Relaxed crystal structures

Sr2Pt4Si2As (I-4m2), relaxed in r2SCAN:
{"group": "I-4m2", "cell": {"a": 4.224, "c": 20.053}, "sites": [["Sr", "4e", 0, 0, 0.1314], ["Pt", "4e", 0, 0, 0.3143], ["Pt", "4f", 0, 0.5, 0.5031], ["Si", "4e", 0, 0, 0.4298], ["As", "2c", 0, 0.5, 0.25]]}

Sr2Pt4Si2AsP (I-4m2), relaxed in r2SCAN:
{"group": "I-4m2", "cell": {"a": 4.397, "c": 19.468}, "sites": [["Sr", "4e", 0, 0, 0.1243], ["Pt", "4e", 0, 0, 0.3086], ["Pt", "4f", 0, 0.5, 0.5001], ["Si", "4e", 0, 0, 0.4331], ["As", "2c", 0, 0.5, 0.25], ["P", "2d", 0, 0.5, 0.75]]}
